Relaxed structures: Fm-3m BaO(100) on F-43m ZnSe(100)

2 cells of BaO(100) on 2 of ZnSe(100), with [010] along [001]; the film is strained by +2.3% and +2.3% in the plane and −1.2% along its normal. The learned potential PET-MAD placed the film on the substrate, for up to three pairs of terminations. DFT then relaxed up to 6 Å on each side of the interface, with the rest of the substrate held and the rest of the film rigid, and the same atoms of each slab alone.

The interface (14 Ba, 14 O, 14 Se and 14 Zn atoms), relaxed in r2SCAN+rVV10:
56
Lattice="3.9914 3.9914 0 -3.9914 3.9914 0 0 0 50.4" pbc="T T F"
Zn 1.99 2.002 7.007
Se -0.246 1.996 7.131
Se 0.238 5.988 7.126
Zn -0.005 3.993 8.594
Zn 3.988 3.991 8.593
Se -2 4.002 10.022
Se 1.991 3.98 10.022
Zn -1.996 1.996 11.434
Zn 1.996 1.996 11.434
Se 0 1.996 12.845
Se 0 5.987 12.845
Zn 0 0 14.256
Zn 0 3.991 14.256
Se -1.996 3.991 15.667
Se 1.996 3.991 15.667
Zn -1.996 1.996 17.078
Zn 1.996 1.996 17.078
Se 0 1.996 18.49
Se 0 5.987 18.49
Zn -3.983 3.991 19.9
Zn 0.001 3.991 19.893
Se -1.986 3.991 21.308
Se 1.995 3.991 21.297
Zn 1.999 2.002 22.706
Zn 1.999 5.979 22.707
Se 0.006 1.832 24.155
Se 0.006 6.151 24.155
Zn -0.055 3.991 25.075
O -0.124 3.992 26.999
Ba 1.965 2.037 27.059
Ba 1.964 5.946 27.059
O 3.473 3.991 27.409
O -2.056 2.068 29.764
Ba -0.058 3.991 29.794
Ba 3.946 3.99 29.831
O -2.053 5.915 29.764
Ba 1.913 1.995 32.523
O -0.082 3.991 32.523
O 3.909 3.991 32.523
Ba 1.913 5.987 32.523
O 1.913 1.995 35.247
Ba -0.082 3.991 35.247
Ba 3.909 3.991 35.247
O 1.913 5.987 35.247
Ba 1.913 1.995 37.972
O -0.082 3.991 37.972
O 3.909 3.991 37.972
Ba 1.913 5.987 37.972
Ba -0.079 3.996 40.712
Ba 3.913 3.995 40.712
O 1.9 1.998 40.768
O 1.9 5.989 40.768
O -0.091 3.98 43.271
O 3.9 3.98 43.271
Ba 1.911 1.994 43.39
Ba 1.911 5.986 43.39

The strained slab of Fm-3m BaO(100) alone (14 Ba and 14 O atoms), relaxed in r2SCAN+rVV10:
28
Lattice="3.9914 3.9914 0 -3.9914 3.9914 0 0 0 30.24" pbc="T T F"
Ba 1.938 1.996 6.993
Ba 1.938 5.987 6.993
O -0.211 3.992 7.113
O 3.782 3.992 7.113
O 1.917 1.992 9.598
O 1.915 5.983 9.598
Ba -0.067 3.993 9.666
Ba 3.925 3.992 9.666
Ba 1.918 1.995 12.401
O -0.078 3.99 12.401
O 3.913 3.99 12.401
Ba 1.918 5.986 12.401
O 1.918 1.995 15.125
Ba -0.078 3.99 15.125
Ba 3.913 3.99 15.125
O 1.918 5.986 15.125
Ba 1.918 1.995 17.85
O -0.078 3.99 17.85
O 3.913 3.99 17.85
Ba 1.918 5.986 17.85
O 1.904 1.997 20.646
Ba -0.074 3.995 20.59
Ba 3.917 3.995 20.59
O 1.904 5.989 20.646
O -0.087 3.979 23.149
O 3.904 3.979 23.149
Ba 1.915 1.994 23.268
Ba 1.915 5.985 23.268

The interface (14 Ba, 14 O, 14 Se and 14 Zn atoms), relaxed in r2SCAN+rVV10:
56
Lattice="3.9914 3.9914 0 -3.9914 3.9914 0 0 0 53.76" pbc="T T F"
Se -0.01 1.993 7.27
Zn -0.003 0.492 8.996
Zn 0 3.499 8.992
Se -1.997 3.993 10.313
Se 1.991 3.994 10.316
Zn -1.974 5.989 11.743
Zn 1.976 5.99 11.745
Se 0 1.996 13.15
Se 0 5.987 13.15
Zn 0 0 14.561
Zn 0 3.991 14.561
Se -1.996 3.991 15.972
Se 1.996 3.991 15.972
Zn -1.996 1.996 17.383
Zn 1.996 1.996 17.383
Se 0 1.996 18.794
Se 0 5.987 18.794
Zn 0 0 20.206
Zn 0 3.991 20.206
Se -2.003 3.995 21.639
Se 1.992 3.994 21.606
Zn 1.968 2.034 23.042
Zn 1.969 5.957 23.041
Se -0.034 2.022 24.476
Se -0.033 5.972 24.476
Zn -3.424 3.996 25.699
Zn -0.748 3.997 25.76
Se -2.153 4.013 27.675
Ba -0.371 2.012 30.055
Ba -0.352 6.003 30.053
O 1.548 4.071 30.214
O -2.425 4.029 30.267
O -0.399 2.025 32.701
O -0.401 6.012 32.705
Ba -2.379 4.014 32.801
Ba 1.609 4.013 32.762
Ba -0.397 2.023 35.508
O -2.393 4.019 35.508
O 1.599 4.019 35.508
Ba -0.397 6.014 35.508
O -0.397 2.023 38.233
Ba -2.393 4.019 38.233
Ba 1.599 4.019 38.233
O -0.397 6.014 38.233
Ba -0.397 2.023 40.957
O -2.393 4.019 40.957
O 1.599 4.019 40.957
Ba -0.397 6.014 40.957
Ba -2.389 4.023 43.697
Ba 1.603 4.023 43.697
O -0.411 2.025 43.753
O -0.411 6.017 43.753
O -2.402 4.007 46.257
O 1.59 4.007 46.257
Ba -0.4 2.022 46.375
Ba -0.4 6.013 46.375
